Relaxed structures from a DFT study of an O vacancy near the interface of amorphous Al2O3 on β-Ga2O3(-201)

They can include metastable forms and reference structures, such as a clean host or a free molecule. Learned potentials proposed many of the starting structures, and made any amorphous part.

A periodic cell (Al48Ga60O161), relaxed in r2SCAN:
269
Lattice="10.5862 0 0 0.3246 10.5813 0 0 0 25.3893" pbc="T T T"
Al 0.485 9.935 0.034
Ga 5.996 8.683 0.111
Ga 3.705 6.655 0.228
Ga 7.817 0.142 0.392
Ga 9.89 2.245 0.361
Ga 1.709 4.229 0.463
O 3.394 4.855 0.849
O 5.468 6.945 0.799
O 7.621 9.075 1.05
O 0.996 2.669 1.106
O 0.42 5.515 1.081
O 4.788 9.958 1.106
O 9.599 0.462 1.184
O 3.899 1.91 1.25
O 6.225 4.023 1.163
O 8.41 6.133 1.165
O 6.665 1.435 1.277
O 2.632 7.69 1.295
O 10.508 8.489 1.318
O 1.866 10.429 1.324
O 8.837 3.385 1.425
Ga 6.473 5.88 2.025
Ga 4.359 3.754 2.095
Ga 2.096 1.597 2.237
Ga 1.056 7.186 2.249
Ga 8.707 8.022 2.185
Ga 3.234 9.277 2.164
Ga 5.088 0.791 2.423
Ga 7.287 2.893 2.477
Ga 9.396 4.946 2.481
Ga 10.851 10.112 2.63
O 4.957 5.305 3.144
O 2.779 3.203 3.183
O 7.14 7.354 3.17
O 3.331 0.381 3.305
O 5.518 2.527 3.341
O 9.906 6.714 3.264
O 7.678 4.637 3.361
O 2.083 6.031 3.439
O 4.299 8.189 3.426
O 1.499 8.832 3.413
O 0.642 1.072 3.501
O 9.275 9.439 3.472
O 6.465 10.255 3.525
O 8.335 1.766 3.612
O 10.532 3.932 3.584
Ga 3.797 6.495 3.956
Ga 6.001 8.531 4.016
Ga 1.672 4.356 4.075
Ga 7.808 0.098 4.157
Ga 10.021 2.263 4.152
Ga 9.747 6.892 5.128
Ga 3.188 0.527 5.156
Ga 5.374 2.654 5.194
Ga 7.556 4.775 5.205
Ga 1.374 8.964 5.247
O 4.886 0.968 5.728
O 9.257 5.219 5.737
O 0.839 7.29 5.75
O 7.067 3.092 5.761
O 3.057 9.442 5.762
O 4.218 3.845 5.945
O 1.49 4.495 5.941
O 6.403 5.966 5.949
O 3.662 6.611 5.868
O 5.857 8.713 5.904
O 7.68 0.264 6.001
O 2.057 1.721 5.971
O 9.866 2.397 6.002
O 8.6 8.06 5.957
O 10.786 10.174 5.99
Ga 4.847 5.386 6.942
Ga 1.893 6.239 6.948
Ga 4.093 8.354 6.938
Ga 0.495 1.144 6.989
Ga 8.097 2.033 7.012
Ga 2.673 3.257 6.976
Ga 10.281 4.15 6.985
Ga 7.043 7.494 6.961
Ga 9.222 9.598 6.988
Ga 6.247 10.487 6.972
O 9.303 0.786 8.011
O 6.539 1.447 8.015
O 0.908 2.91 7.996
O 8.722 3.577 8.019
O 3.097 5.029 7.983
O 0.344 5.666 8.011
O 5.266 7.126 7.979
O 2.52 7.782 7.962
O 7.446 9.233 7.996
O 4.709 9.894 7.984
O 1.53 0.077 8.224
O 3.712 2.201 8.22
O 5.877 4.328 8.223
O 8.066 6.429 8.224
O 10.255 8.535 8.222
Ga 3.233 0.51 8.759
Ga 5.396 2.65 8.794
Ga 7.565 4.763 8.809
Ga 9.763 6.857 8.777
Ga 1.371 8.97 8.759
Ga 0.753 3.06 9.849
Ga 2.954 5.16 9.838
Ga 5.142 7.259 9.839
Ga 9.162 0.926 9.863
Ga 7.32 9.371 9.853
O 0.273 1.376 10.413
O 2.455 3.486 10.409
O 4.636 5.599 10.448
O 6.827 7.695 10.434
O 9.007 9.823 10.422
O 3.1 0.65 10.622
O 7.995 2.122 10.64
O 10.151 4.25 10.597
O 9.632 7.011 10.647
O 3.978 8.46 10.595
O 1.228 9.107 10.621
O 6.158 10.579 10.613
O 5.265 2.783 10.664
O 7.427 4.901 10.68
O 1.804 6.343 10.663
Ga 1.324 0.291 11.616
Ga 3.503 2.411 11.648
Ga 0.194 5.78 11.637
Ga 2.424 7.903 11.632
Ga 4.618 9.986 11.621
Ga 6.448 1.531 11.657
Ga 8.622 3.666 11.662
Ga 5.668 4.533 11.713
Ga 7.842 6.643 11.714
Ga 10.051 8.748 11.66
O 1.958 1.816 12.63
O 10.679 10.294 12.623
O 4.707 1.179 12.713
O 4.081 3.97 12.674
O 6.285 6.065 12.73
O 8.498 8.178 12.672
O 2.852 9.624 12.656
O 7.482 0.449 12.848
O 9.664 2.585 12.83
O 6.883 3.312 12.771
O 1.199 4.674 12.789
O 9.068 5.432 12.758
O 0.66 7.55 12.771
O 5.651 8.914 12.845
O 3.435 6.891 12.919
Ga 2.862 5.204 13.289
Ga 9.184 0.899 13.35
Ga 0.778 2.995 13.369
Ga 7.337 9.353 13.432
Ga 5.131 7.276 13.489
Al 2.775 9.725 14.426
Al 4.651 1.203 14.513
Al 6.86 3.381 14.581
Al 9.09 5.519 14.578
Al 0.542 7.661 14.581
O 4.425 10.155 14.944
O 6.269 1.757 15.017
O 1.266 0.226 15.129
O 8.525 3.9 15.075
O 2.707 5.085 15.099
O 10.72 6.003 15.103
O 9.07 0.972 15.185
O 0.707 2.89 15.192
O 2.15 8.234 15.161
O 3.482 2.317 15.312
O 5.587 4.507 15.301
O 7.968 6.678 15.337
O 5.29 7.365 15.34
O 7.244 9.48 15.274
O 9.968 8.753 15.396
Al 3.898 3.992 15.823
Al 1.812 1.683 15.998
Al 6.401 6.096 16.01
Al 7.288 0.685 16.152
Al 9.643 2.729 16.192
Al 5.547 9.059 16.184
Al 10.49 10.349 16.172
Al 1.333 5.23 16.39
Al 8.457 8.277 16.433
O 7.994 2.283 17.02
Al 2.336 8.331 16.977
O 5.632 0.132 17.06
O 0.105 1.377 17.115
O 10.602 4.168 17.191
O 8.731 10.186 17.237
O 2.943 4.312 17.321
O 1.506 6.791 17.332
O 3.944 9.062 17.268
O 6.906 5.204 17.434
O 6.739 8.046 17.353
O 2.584 1.048 17.534
O 1.029 9.47 17.459
O 9.318 7.166 17.715
Al 4.08 0.163 17.917
Al 7.128 3.305 18.231
Al 1.053 0.436 18.32
O 5.308 3.237 18.3
Al 8.205 5.92 18.366
Al 0.358 7.389 18.711
Al 3.912 4.173 18.762
Al 7.939 0.407 18.877
Al 10.307 4.103 18.927
O 8.557 4.25 18.975
Al 6.657 8.243 19.144
O 6.938 1.787 19.312
O 4.431 0.531 19.643
O 0.199 5.727 19.576
O 2.164 7.886 19.615
O 4.281 5.62 19.685
O 7.499 6.764 19.74
O 4.969 8.411 19.742
O 7.656 9.538 19.732
O 9.333 0.573 19.86
O 0.499 2.846 19.869
O 1.287 0.139 19.974
Al 5.3 2.211 19.975
O 3.434 3.036 20.017
O 10.367 8.532 19.954
Al 3.682 7.219 20.16
Al 4.488 9.813 20.822
Al 10.62 1.23 20.941
Al 1.944 3.091 20.868
Al 1.312 9.073 20.86
Al 9.14 9.54 20.919
O 5.867 3.663 20.989
Al 0.361 5.826 21.335
Al 5.079 5.279 21.38
Al 8.024 6.468 21.415
O 1.668 4.659 21.734
O 9.277 5.215 21.838
O 4.144 6.869 21.84
O 2.986 9.423 21.776
O 8.706 7.991 21.947
O 1.6 1.814 21.983
O 0.969 7.325 22.019
O 10.677 10.203 21.953
O 6.45 6.233 22.098
O 5.613 9.384 22.108
O 9.536 2.183 22.236
O 8.203 10.518 22.314
Al 6.199 0.241 22.701
Al 5.647 3.01 22.718
O 4.325 4.356 22.757
Al 5.54 7.678 22.83
Al 8.917 3.707 22.902
Al 9.299 0.631 23.222
Al 2.703 4.744 23.2
O 7.213 3.686 23.482
Al 3.149 9.413 23.568
Al 1.772 1.714 23.709
Al 8.657 8.284 23.69
Al 1.028 7.368 23.754
O 6.96 7.937 24.011
O 3.089 0.528 24.123
O 2.093 3.4 24.182
O 2.254 6.134 24.234
O 4.323 8.182 24.206
O 9.913 7.035 24.252
O 1.57 8.951 24.28
O 0.266 1.021 24.377
O 5.275 2.418 24.421
O 9.774 4.136 24.416
O 9.444 9.72 24.415
O 6.274 10.506 24.512
O 8.284 1.676 24.686
Al 6.833 2.898 25.132
Al 4.533 0.955 25.159
Al 9.607 5.649 25.299

A periodic cell (Al48Ga60O161, charge +2), relaxed in HSE06:
269
Lattice="10.5862 0 0 0.3246 10.5813 0 0 0 25.3893" pbc="T T T"
Al 0.514 9.936 0.04
Ga 5.934 8.702 0.22
Ga 9.91 2.236 0.342
Ga 3.69 6.617 0.267
Ga 7.871 0.138 0.479
Ga 1.716 4.196 0.496
O 5.499 6.909 0.694
O 3.401 4.828 0.832
O 7.646 9.031 0.983
O 0.997 2.635 1.089
O 0.44 5.484 1.103
O 8.428 6.105 1.141
O 9.622 0.453 1.171
O 3.938 1.908 1.211
O 6.191 4.004 1.173
O 4.755 9.919 1.161
O 6.686 1.439 1.256
O 8.74 3.368 1.307
O 2.632 7.677 1.3
O 10.513 8.479 1.312
O 1.865 10.419 1.329
Ga 6.457 5.862 2.019
Ga 4.358 3.746 2.108
Ga 8.71 8.005 2.192
Ga 3.207 9.259 2.205
Ga 2.067 1.578 2.26
Ga 1.053 7.176 2.266
Ga 5.052 0.78 2.435
Ga 7.26 2.889 2.518
Ga 9.367 4.943 2.487
Ga 10.848 10.09 2.64
O 2.751 3.206 3.133
O 4.936 5.319 3.11
O 7.108 7.357 3.109
O 3.309 0.396 3.307
O 5.499 2.51 3.342
O 9.887 6.709 3.261
O 7.668 4.624 3.354
O 2.079 6.012 3.429
O 4.297 8.165 3.419
O 1.493 8.822 3.418
O 9.247 9.447 3.431
O 0.616 1.061 3.49
O 10.513 3.895 3.527
O 6.468 10.236 3.484
O 8.337 1.748 3.58
Ga 3.782 6.484 3.978
Ga 5.991 8.523 4.022
Ga 1.644 4.345 4.065
Ga 7.791 0.093 4.165
Ga 10.007 2.248 4.168
Ga 9.742 6.881 5.143
Ga 3.181 0.521 5.176
Ga 5.365 2.641 5.213
Ga 7.55 4.764 5.22
Ga 1.369 8.956 5.267
O 4.89 0.947 5.703
O 7.069 3.072 5.729
O 9.26 5.197 5.703
O 0.84 7.276 5.727
O 3.06 9.426 5.739
O 4.21 3.838 5.938
O 1.477 4.48 5.921
O 6.396 5.958 5.941
O 3.656 6.599 5.867
O 8.592 8.054 5.946
O 5.856 8.702 5.893
O 7.673 0.257 5.995
O 2.045 1.715 5.966
O 9.857 2.389 6
O 10.777 10.168 5.985
Ga 4.837 5.381 6.943
Ga 1.881 6.233 6.95
Ga 4.082 8.352 6.946
Ga 0.483 1.14 6.995
Ga 8.085 2.031 7.021
Ga 2.659 3.254 6.973
Ga 10.269 4.145 6.99
Ga 7.033 7.491 6.959
Ga 9.211 9.594 6.99
Ga 6.239 10.483 6.98
O 2.499 7.787 7.941
O 9.289 0.786 8.007
O 6.518 1.456 7.994
O 0.894 2.91 7.99
O 8.698 3.586 7.996
O 3.08 5.026 7.974
O 0.323 5.671 7.986
O 5.254 7.126 7.972
O 7.435 9.233 7.991
O 4.691 9.9 7.965
O 1.524 0.07 8.213
O 3.703 2.195 8.205
O 5.869 4.322 8.21
O 8.058 6.424 8.21
O 10.248 8.529 8.211
Ga 3.22 0.511 8.759
Ga 5.379 2.651 8.794
Ga 7.549 4.766 8.808
Ga 9.748 6.858 8.773
Ga 1.358 8.97 8.758
Ga 0.748 3.055 9.848
Ga 2.947 5.155 9.834
Ga 5.136 7.255 9.838
Ga 9.157 0.92 9.864
Ga 7.315 9.365 9.854
O 0.267 1.372 10.403
O 2.449 3.483 10.4
O 4.629 5.594 10.435
O 6.82 7.691 10.425
O 9 9.819 10.414
O 3.096 0.65 10.618
O 7.992 2.114 10.643
O 10.143 4.243 10.589
O 9.624 7.008 10.639
O 3.976 8.458 10.592
O 1.223 9.106 10.616
O 6.158 10.572 10.618
O 5.257 2.78 10.659
O 7.418 4.897 10.675
O 1.802 6.336 10.667
Ga 1.316 0.294 11.613
Ga 6.44 1.529 11.649
Ga 3.495 2.412 11.645
Ga 0.18 5.778 11.62
Ga 2.416 7.908 11.619
Ga 4.61 9.986 11.612
Ga 8.614 3.664 11.65
Ga 5.657 4.534 11.708
Ga 7.831 6.643 11.712
Ga 10.042 8.749 11.656
O 1.945 1.821 12.621
O 2.846 9.634 12.65
O 10.666 10.301 12.616
O 4.7 1.187 12.713
O 4.064 3.979 12.665
O 6.27 6.07 12.722
O 8.483 8.185 12.662
O 9.651 2.592 12.834
O 6.869 3.314 12.763
O 1.175 4.677 12.779
O 9.053 5.434 12.751
O 0.645 7.558 12.759
O 7.47 0.46 12.859
O 3.425 6.903 12.909
O 5.637 8.926 12.853
Ga 2.838 5.22 13.245
Ga 9.174 0.907 13.339
Ga 0.767 2.999 13.359
Ga 7.325 9.361 13.419
Ga 5.119 7.283 13.474
Al 2.77 9.738 14.413
Al 4.646 1.211 14.504
Al 6.85 3.383 14.56
Al 9.078 5.523 14.563
Al 0.522 7.679 14.558
O 6.258 1.768 15.036
O 4.417 10.169 14.959
O 1.264 0.228 15.14
O 8.506 3.907 15.081
O 2.675 5.103 15.059
O 10.699 6.026 15.095
O 2.132 8.248 15.142
O 9.065 0.988 15.183
O 0.7 2.893 15.188
O 3.473 2.324 15.306
O 5.575 4.511 15.288
O 7.966 6.686 15.333
O 5.291 7.374 15.331
O 7.235 9.497 15.272
O 9.957 8.771 15.392
Al 3.87 4.015 15.75
Al 1.81 1.691 15.99
Al 6.396 6.094 15.971
Al 7.297 0.685 16.131
Al 9.644 2.732 16.174
Al 5.542 9.068 16.169
Al 10.487 10.362 16.158
Al 1.308 5.254 16.351
Al 8.446 8.295 16.407
Al 2.319 8.344 16.939
O 8.007 2.282 17.046
O 5.632 0.129 17.098
O 0.11 1.383 17.111
O 10.593 4.189 17.181
O 8.72 10.209 17.237
O 2.941 4.338 17.266
O 1.503 6.805 17.326
O 6.742 8.06 17.344
O 3.928 9.064 17.27
O 6.903 5.219 17.41
O 2.591 1.053 17.541
O 1.013 9.466 17.459
O 9.305 7.203 17.717
Al 4.072 0.153 17.917
Al 7.147 3.363 18.19
Al 1.055 0.434 18.294
O 5.319 3.346 18.343
Al 8.177 5.974 18.341
Al 3.868 4.235 18.704
Al 0.345 7.431 18.678
Al 7.909 0.471 18.849
Al 10.287 4.154 18.908
O 8.537 4.314 18.981
Al 6.665 8.297 19.109
O 6.907 1.858 19.323
O 0.2 5.766 19.573
O 2.153 7.929 19.604
O 4.426 0.606 19.693
O 4.294 5.646 19.662
O 7.46 6.799 19.737
O 4.96 8.469 19.698
O 7.643 9.587 19.728
O 9.291 0.613 19.864
Al 5.247 2.301 19.852
O 0.458 2.9 19.877
O 10.364 8.56 19.947
O 1.26 0.177 19.96
O 3.402 3.117 19.983
Al 3.675 7.265 20.069
Al 1.909 3.135 20.843
Al 1.296 9.109 20.844
Al 4.436 9.827 20.781
Al 10.595 1.27 20.917
Al 9.149 9.593 20.869
O 5.7 3.496 21.212
Al 4.991 5.325 21.346
Al 0.364 5.873 21.322
Al 8.01 6.495 21.394
O 1.68 4.697 21.741
O 4.106 6.919 21.753
O 2.965 9.467 21.764
O 9.275 5.256 21.851
O 8.716 8.008 21.936
O 10.653 10.241 21.933
O 1.603 1.857 21.962
O 0.965 7.358 22.033
O 6.416 6.223 22.097
O 5.532 9.389 22.076
O 9.529 2.21 22.243
O 8.17 10.579 22.302
Al 5.421 7.647 22.775
Al 8.998 3.748 22.926
O 4.356 4.623 22.92
Al 5.72 3.476 22.991
Al 6.802 9.954 23.086
Al 9.302 0.651 23.221
Al 2.657 4.778 23.236
O 7.331 3.84 23.639
Al 3.157 9.446 23.554
Al 1.765 1.73 23.685
Al 8.808 8.217 23.688
Al 1.069 7.385 23.762
O 6.996 8.233 23.826
O 3.12 0.571 24.074
O 2.135 3.396 24.185
O 4.338 8.202 24.165
O 5.42 2.374 24.302
O 2.261 6.163 24.257
O 9.959 6.98 24.26
O 1.596 8.971 24.277
O 0.281 1.02 24.363
O 9.896 4.111 24.416
O 9.482 9.697 24.382
O 6.213 10.486 24.622
O 8.306 1.619 24.661
Al 4.536 1.02 25.126
Al 6.966 2.853 25.241
Al 9.655 5.598 25.326

A periodic cell (Al48Ga60O161, charge +2), relaxed in HSE06:
269
Lattice="10.5862 0 0 0.3246 10.5813 0 0 0 25.3893" pbc="T T T"
Al 7.343 3.03 0.018
Al 0.481 9.889 0.037
Ga 3.692 6.665 0.211
Ga 6.042 8.615 0.209
Ga 7.838 0.113 0.428
Ga 9.969 2.136 0.38
Ga 1.713 4.226 0.46
O 3.409 4.848 0.786
O 5.467 6.915 0.794
O 4.066 1.925 1.067
O 1.011 2.654 1.092
O 0.417 5.49 1.093
O 7.672 9.026 1.079
O 4.763 9.918 1.109
O 9.615 0.421 1.189
O 6.75 1.494 1.243
O 6.231 4.031 1.157
O 8.42 6.091 1.181
O 8.733 3.336 1.263
O 2.629 7.682 1.291
O 10.52 8.472 1.327
O 1.865 10.422 1.329
Ga 4.376 3.762 2.042
Ga 6.46 5.876 2.047
Ga 8.724 8.008 2.246
Ga 3.223 9.26 2.178
Ga 2.043 1.571 2.267
Ga 1.072 7.18 2.266
Ga 5.088 0.805 2.381
Ga 9.393 4.972 2.495
Ga 7.253 2.874 2.585
Ga 10.856 10.077 2.646
O 2.772 3.198 3.074
O 4.946 5.294 3.121
O 7.127 7.34 3.171
O 3.335 0.429 3.261
O 5.494 2.515 3.329
O 9.907 6.714 3.278
O 7.7 4.6 3.361
O 2.097 6.003 3.413
O 4.305 8.176 3.409
O 1.511 8.825 3.42
O 0.622 1.06 3.494
O 10.531 3.884 3.5
O 9.277 9.437 3.481
O 6.475 10.252 3.467
O 8.361 1.739 3.589
Ga 1.67 4.332 4.044
Ga 3.798 6.486 3.964
Ga 5.995 8.539 4.02
Ga 7.799 0.086 4.169
Ga 10.023 2.251 4.184
Ga 3.193 0.531 5.146
Ga 5.365 2.648 5.208
Ga 7.561 4.77 5.229
Ga 9.753 6.889 5.161
Ga 1.38 8.965 5.269
O 4.896 0.952 5.69
O 7.074 3.071 5.714
O 9.275 5.196 5.697
O 0.856 7.281 5.723
O 3.076 9.44 5.721
O 2.053 1.72 5.948
O 4.213 3.846 5.93
O 1.489 4.477 5.9
O 6.406 5.961 5.945
O 3.667 6.607 5.856
O 5.863 8.714 5.891
O 7.677 0.261 5.997
O 9.865 2.394 6.006
O 8.602 8.058 5.961
O 10.787 10.174 5.991
Ga 4.842 5.389 6.941
Ga 1.893 6.238 6.942
Ga 4.09 8.363 6.938
Ga 0.495 1.143 6.997
Ga 8.087 2.034 7.023
Ga 2.664 3.258 6.966
Ga 10.277 4.148 6.991
Ga 7.038 7.498 6.965
Ga 9.218 9.601 6.999
Ga 6.243 10.489 6.979
O 2.507 7.798 7.929
O 9.293 0.792 8.009
O 6.518 1.464 7.99
O 0.902 2.914 7.986
O 8.699 3.593 7.99
O 3.084 5.032 7.968
O 0.331 5.677 7.976
O 5.26 7.134 7.969
O 7.439 9.24 7.994
O 4.696 9.907 7.962
O 1.534 0.074 8.211
O 3.708 2.199 8.198
O 5.874 4.325 8.205
O 8.067 6.426 8.21
O 10.258 8.532 8.213
Ga 3.227 0.517 8.761
Ga 5.38 2.658 8.796
Ga 7.552 4.772 8.81
Ga 9.758 6.861 8.777
Ga 1.367 8.974 8.761
Ga 0.751 3.06 9.849
Ga 2.948 5.162 9.833
Ga 5.136 7.263 9.838
Ga 9.159 0.925 9.868
Ga 7.316 9.371 9.859
O 0.271 1.376 10.399
O 2.453 3.487 10.394
O 4.632 5.599 10.428
O 6.822 7.694 10.423
O 9.004 9.822 10.413
O 3.099 0.655 10.618
O 7.992 2.119 10.642
O 10.145 4.249 10.587
O 9.627 7.013 10.641
O 3.976 8.463 10.594
O 1.226 9.112 10.617
O 6.157 10.579 10.62
O 5.258 2.784 10.659
O 7.418 4.901 10.675
O 1.801 6.344 10.661
Ga 1.317 0.298 11.616
Ga 3.495 2.417 11.648
Ga 0.182 5.783 11.625
Ga 2.416 7.911 11.624
Ga 4.61 9.992 11.618
Ga 6.44 1.535 11.655
Ga 8.614 3.669 11.653
Ga 5.656 4.54 11.709
Ga 7.831 6.649 11.715
Ga 10.042 8.754 11.66
O 1.944 1.828 12.62
O 10.666 10.308 12.614
O 4.696 1.191 12.718
O 4.064 3.985 12.661
O 6.268 6.076 12.721
O 8.481 8.191 12.662
O 2.846 9.638 12.655
O 9.652 2.596 12.831
O 6.867 3.318 12.764
O 1.18 4.681 12.778
O 9.053 5.439 12.752
O 0.646 7.564 12.764
O 7.471 0.463 12.859
O 3.425 6.904 12.912
O 5.637 8.93 12.854
Ga 9.174 0.912 13.344
Ga 2.841 5.22 13.26
Ga 0.767 3.004 13.363
Ga 7.324 9.366 13.426
Ga 5.117 7.289 13.478
Al 2.766 9.738 14.42
Al 4.638 1.216 14.513
Al 6.843 3.388 14.564
Al 9.074 5.529 14.567
Al 0.52 7.683 14.567
O 6.252 1.772 15.035
O 4.41 10.172 14.965
O 1.26 0.23 15.143
O 8.501 3.913 15.078
O 2.676 5.099 15.07
O 10.697 6.028 15.098
O 9.06 0.992 15.185
O 0.695 2.89 15.188
O 2.13 8.25 15.152
O 3.469 2.329 15.321
O 5.569 4.516 15.292
O 7.959 6.694 15.333
O 5.285 7.38 15.334
O 7.228 9.504 15.277
O 9.951 8.776 15.394
Al 3.868 4.017 15.781
Al 1.804 1.692 15.998
Al 6.39 6.101 15.972
Al 7.289 0.693 16.134
Al 9.637 2.737 16.175
Al 5.535 9.074 16.18
Al 10.48 10.366 16.163
Al 1.306 5.259 16.364
Al 8.437 8.303 16.416
O 7.995 2.293 17.04
Al 2.314 8.345 16.954
O 5.619 0.137 17.105
O 0.103 1.386 17.115
O 10.585 4.186 17.177
O 8.71 10.216 17.241
O 2.92 4.363 17.285
O 1.487 6.812 17.332
O 3.925 9.062 17.29
O 6.896 5.231 17.413
O 6.727 8.072 17.354
O 1.007 9.471 17.464
O 2.584 1.051 17.551
O 9.297 7.207 17.713
Al 4.064 0.15 17.939
Al 7.126 3.379 18.18
Al 1.046 0.437 18.299
O 5.287 3.371 18.3
Al 8.173 5.979 18.347
Al 3.856 4.279 18.724
Al 0.328 7.433 18.689
Al 7.883 0.479 18.849
Al 10.275 4.143 18.902
O 8.527 4.311 18.971
Al 6.645 8.304 19.123
O 6.871 1.868 19.298
O 0.182 5.757 19.566
O 2.13 7.925 19.619
O 4.412 0.611 19.712
O 4.257 5.675 19.708
O 7.465 6.817 19.732
O 7.605 9.611 19.736
Al 5.215 2.33 19.816
O 4.96 8.482 19.77
O 9.248 0.629 19.881
O 0.45 2.891 19.875
O 1.218 0.175 19.967
O 3.401 3.114 19.974
O 10.322 8.566 19.952
Al 3.654 7.291 20.152
Al 1.908 3.109 20.839
Al 1.258 9.105 20.834
Al 4.444 9.847 20.84
Al 10.565 1.273 20.919
Al 9.092 9.609 20.892
O 5.751 3.591 21.097
Al 0.349 5.834 21.312
Al 5.02 5.352 21.381
Al 8.005 6.53 21.395
O 1.673 4.671 21.73
O 9.242 5.258 21.837
O 4.143 6.939 21.825
O 2.935 9.431 21.754
O 10.605 10.248 21.945
O 1.598 1.831 21.961
O 0.927 7.327 22.012
O 8.637 8.07 21.951
O 6.434 6.236 22.092
O 9.52 2.235 22.249
O 5.514 9.523 22.21
O 7.786 0.083 22.332
Al 5.687 3.306 22.842
Al 5.512 7.707 22.848
Al 8.937 3.758 22.913
O 4.358 4.515 22.913
Al 6.208 0.167 22.992
Al 9.28 0.663 23.225
Al 2.656 4.743 23.223
O 5.298 1.692 23.349
Al 3.101 9.35 23.541
Al 1.773 1.682 23.68
O 7.209 3.716 23.683
Al 0.982 7.35 23.738
Al 8.644 8.28 23.702
O 6.93 7.97 24.002
O 3.038 0.446 24.124
O 2.114 3.362 24.177
O 2.181 6.114 24.24
O 4.278 8.137 24.201
O 9.876 7.045 24.253
O 1.534 8.918 24.269
O 0.283 0.992 24.371
O 9.772 4.191 24.4
O 9.415 9.723 24.405
O 8.369 1.645 24.669
O 6.351 10.417 24.723
Al 4.492 0.778 25.123
Al 9.626 5.672 25.315
